Relaxed structures: Hf3Zr9O4

One point defect at a time was put into Hf3Zr9O4: O vacancy (next to 3 Hf and 3 Zr); B interstitial. The perfect cell has 32 atoms. Its lattice was held, and the atoms relaxed.

A neutral O vacancy (next to 3 Hf and 3 Zr) in Hf3Zr9O4 (R32), 32-atom cell, relaxed in r2SCAN:
{"group": "R3", "cell": {"a": 5.631, "c": 62.094}, "sites": [["Hf", "9b", 0, 0.6615, 0], ["Hf", "9b", 0.0024, 0.6675, 0.5002], ["O", "3a", 0, 0, 0.1044], ["O", "3a", 0, 0, 0.3132], ["O", "3a", 0, 0, 0.3956], ["O", "3a", 0, 0, 0.6044], ["O", "3a", 0, 0, 0.6867], ["O", "3a", 0, 0, 0.8133], ["O", "3a", 0, 0, 0.8957], ["Zr", "9b", 0, 0.6577, 0.7501], ["Zr", "9b", 0.0004, 0.3408, 0.9585], ["Zr", "9b", 0.0005, 0.3414, 0.4585], ["Zr", "9b", 0.0016, 0.3312, 0.8744], ["Zr", "9b", 0.0071, 0.3335, 0.3748], ["Zr", "9b", 0.0093, 0.6744, 0.5835]]}

A neutral O vacancy (next to 3 Hf and 3 Zr) in Hf3Zr9O4 (R32), 32-atom cell, relaxed in PBEsol:
{"group": "R3", "cell": {"a": 5.57, "c": 61.65}, "sites": [["Hf", "9b", 0.0005, 0.6658, 0.8331], ["Hf", "9b", 0.0045, 0.6711, 0.3334], ["O", "3a", 0, 0, 0.1044], ["O", "3a", 0, 0, 0.1867], ["O", "3a", 0, 0, 0.3132], ["O", "3a", 0, 0, 0.3958], ["O", "3a", 0, 0, 0.6043], ["O", "3a", 0, 0, 0.6869], ["O", "3a", 0, 0, 0.8956], ["Zr", "9b", 0, 0.6583, 0.2499], ["Zr", "9b", 0.0005, 0.3402, 0.9585], ["Zr", "9b", 0.0014, 0.6594, 0.7499], ["Zr", "9b", 0.0029, 0.3346, 0.7922], ["Zr", "9b", 0.0071, 0.3338, 0.3749], ["Zr", "9b", 0.0078, 0.3341, 0.8748]]}

A neutral B interstitial in Hf3Zr9O4 (R32), 32-atom cell, relaxed in r2SCAN:
{"group": "R3", "cell": {"a": 5.631, "c": 62.094}, "sites": [["B", "3a", 0, 0, 0.9795], ["Hf", "9b", 0.0001, 0.6613, 0.4999], ["Hf", "9b", 0.0017, 0.6631, 0.0005], ["O", "3a", 0, 0, 0.1046], ["O", "3a", 0, 0, 0.1865], ["O", "3a", 0, 0, 0.3134], ["O", "3a", 0, 0, 0.3962], ["O", "3a", 0, 0, 0.6035], ["O", "3a", 0, 0, 0.6874], ["O", "3a", 0, 0, 0.8133], ["O", "3a", 0, 0, 0.895], ["Zr", "9b", 0, 0.3399, 0.541], ["Zr", "9b", 0.0004, 0.3405, 0.4586], ["Zr", "9b", 0.0008, 0.3394, 0.9581], ["Zr", "9b", 0.0009, 0.6585, 0.2492], ["Zr", "9b", 0.0072, 0.3336, 0.3755], ["Zr", "9b", 0.0085, 0.6745, 0.0838]]}

A neutral B interstitial in Hf3Zr9O4 (R32), 32-atom cell, relaxed in PBEsol:
{"group": "R3", "cell": {"a": 5.57, "c": 61.65}, "sites": [["B", "3a", 0, 0, 0.0206], ["Hf", "9b", 0.0047, 0.6713, 0.8335], ["Hf", "9b", 0.0057, 0.6711, 0.3328], ["O", "3a", 0, 0, 0.105], ["O", "3a", 0, 0, 0.1869], ["O", "3a", 0, 0, 0.3124], ["O", "3a", 0, 0, 0.3965], ["O", "3a", 0, 0, 0.6037], ["O", "3a", 0, 0, 0.6867], ["O", "3a", 0, 0, 0.8134], ["O", "3a", 0, 0, 0.8954], ["Zr", "9b", 0.0003, 0.3395, 0.4589], ["Zr", "9b", 0.0003, 0.3398, 0.9578], ["Zr", "9b", 0.0005, 0.6595, 0.2495], ["Zr", "9b", 0.0067, 0.3339, 0.8748], ["Zr", "9b", 0.0076, 0.3344, 0.3753], ["Zr", "9b", 0.008, 0.6742, 0.0841]]}
